Relaxed crystal structures

Cu2ZnBr4 (P-42m), relaxed in r2SCAN:
{"group": "P-42m", "cell": {"a": 5.664, "c": 5.501}, "sites": [["Cu", "2e", 0.5, 0, 0], ["Zn", "1b", 0.5, 0.5, 0.5], ["Br", "4n", 0.2468, 0.2468, 0.2561]]}

Rb2CuScBr6 (Fm-3m), relaxed in r2SCAN:
{"group": "Fm-3m", "cell": {"a": 10.63}, "sites": [["Rb", "8c", 0.25, 0.25, 0.25], ["Cu", "4b", 0.5, 0.5, 0.5], ["Sc", "4a", 0, 0, 0], ["Br", "24e", 0.2498, 0, 0]]}

Cs2LuCuBr6 (Fm-3m), relaxed in r2SCAN:
{"group": "Fm-3m", "cell": {"a": 10.89}, "sites": [["Cs", "8c", 0.25, 0.25, 0.25], ["Cu", "4b", 0.5, 0.5, 0.5], ["Lu", "4a", 0, 0, 0], ["Br", "24e", 0.2521, 0, 0]]}

Cs2LaCuBr6 (Fm-3m), relaxed in r2SCAN:
{"group": "Fm-3m", "cell": {"a": 11.208}, "sites": [["Cs", "8c", 0.25, 0.25, 0.25], ["Cu", "4b", 0.5, 0.5, 0.5], ["La", "4a", 0, 0, 0], ["Br", "24e", 0.261, 0, 0]]}

Cs2YCuBr6 (Fm-3m), relaxed in r2SCAN:
{"group": "Fm-3m", "cell": {"a": 10.974}, "sites": [["Cs", "8c", 0.25, 0.25, 0.25], ["Cu", "4b", 0.5, 0.5, 0.5], ["Y", "4a", 0, 0, 0], ["Br", "24e", 0.2546, 0, 0]]}

Cs2YCuBr6 (Cm), relaxed in r2SCAN:
{"group": "Cm", "cell": {"a": 12.948, "b": 8.032, "c": 8.778, "beta": 130.6}, "sites": [["Cs", "2a", 0, 0, 0], ["Cs", "2a", 0.4828, 0, 0.4305], ["Y", "2a", 0.2411, 0, 0.7022], ["Cu", "2a", 0.721, 0, 0.0734], ["Br", "2a", 0.521, 0, 0.0416], ["Br", "2a", 0.9576, 0, 0.3924], ["Br", "4b", 0.2102, 0.2401, 0.9113], ["Br", "4b", 0.2708, 0.245, 0.5199]]}

Cs2BiCuBr6 (Cm), relaxed in r2SCAN:
{"group": "Cm", "cell": {"a": 13.054, "b": 8.133, "c": 8.893, "beta": 130.49}, "sites": [["Cs", "2a", 0, 0, 0], ["Cs", "2a", 0.4881, 0, 0.4342], ["Bi", "2a", 0.2442, 0, 0.702], ["Cu", "2a", 0.7189, 0, 0.0705], ["Br", "2a", 0.5279, 0, 0.054], ["Br", "2a", 0.9556, 0, 0.384], ["Br", "4b", 0.2107, 0.246, 0.9174], ["Br", "4b", 0.2766, 0.2437, 0.5205]]}
